Relaxed structures from a DFT study of a free-standing (110) film of 6 cation layers cut from tetragonal (P42/nmc) ZrO2; indexed on a 3.6 × 3.6 × 5.2 Å cell, with 2 × (O replaced by NH) on each face per 26 Å² cell

They can include metastable forms, forms that only their symmetry keeps from distorting, and reference structures, such as a clean host or a free molecule. Many lattices were held, and may come from another functional. Learned potentials proposed many of the starting structures, and made any amorphous part.

A film (4 H, 4 N, 20 O and 12 Zr atoms), relaxed in r2SCAN+rVV10:
40
Lattice="5.0837 0 0 0 5.2038 0 0 0 31" pbc="T T F"
H 4.159 4.421 7.019
H 3.041 3.327 7.399
N 3.699 3.99 7.822
O 1.321 1.549 8.078
Zr 2.454 0.291 9.182
Zr 0.054 2.672 9.256
N 3.85 1.373 10.118
O 1.229 4.157 10.117
O 3.812 3.973 10.507
O 1.268 1.536 10.663
Zr 2.641 2.774 11.638
Zr 4.984 0.157 11.661
O 1.187 3.69 12.803
O 3.761 1.584 12.852
O 3.761 4.218 12.995
O 1.117 1.033 13.139
Zr 0.011 2.632 14.192
Zr 2.464 0.006 14.258
O 3.727 3.599 15.435
O 3.726 1.054 15.523
O 1.184 4.152 15.475
O 1.185 1.606 15.563
Zr 5.006 5.199 16.74
Zr 2.553 2.573 16.806
O 3.659 4.172 17.858
O 1.22 0.986 18.002
O 1.219 3.62 18.145
O 3.73 1.515 18.195
Zr 2.442 5.047 19.337
Zr 0.1 2.431 19.36
O 3.811 3.668 20.334
O 1.268 1.231 20.491
O 3.769 1.046 20.885
N 1.31 3.832 20.881
Zr 2.597 2.532 21.741
Zr 4.997 4.914 21.815
O 3.865 3.655 22.919
N 1.157 1.217 23.175
H 0.496 1.881 23.593
H 1.613 0.788 23.981

A film (4 H, 4 N, 20 O and 12 Zr atoms), relaxed in r2SCAN+rVV10:
40
Lattice="5.0837 0 0 0 5.2038 0 0 0 31.1" pbc="T T F"
H 1.555 2.429 6.983
H 0.301 1.485 7.407
N 1.014 2.116 7.791
O 3.773 5.121 7.845
Zr 4.885 3.817 8.844
Zr 2.481 0.861 9.164
O 3.645 2.485 9.572
N 1.284 4.592 9.961
O 3.819 4.959 10.481
O 1.476 1.862 10.809
Zr 2.699 3.421 11.39
Zr 0.245 0.523 11.738
O 4.05 2.114 12.213
O 1.281 4.151 12.744
O 3.804 4.54 13.072
O 1.077 1.391 13.516
Zr 4.874 2.966 14.014
Zr 2.344 0.068 14.425
O 3.593 1.663 14.898
O 1.261 3.698 15.386
O 3.823 4.1 15.714
O 1.491 0.931 16.201
Zr 2.74 2.526 16.674
Zr 0.209 4.832 17.086
O 4.007 1.203 17.584
O 1.28 3.258 18.027
O 3.803 3.647 18.356
O 1.035 0.48 18.886
Zr 4.839 2.071 19.362
Zr 2.385 4.377 19.708
O 3.608 0.732 20.289
O 1.266 2.839 20.617
N 3.801 3.206 21.138
O 1.439 0.11 21.526
Zr 2.603 1.733 21.935
Zr 0.199 3.981 22.255
N 4.071 0.481 23.306
O 1.312 2.677 23.254
H 4.786 1.112 23.687
H 3.533 0.169 24.117
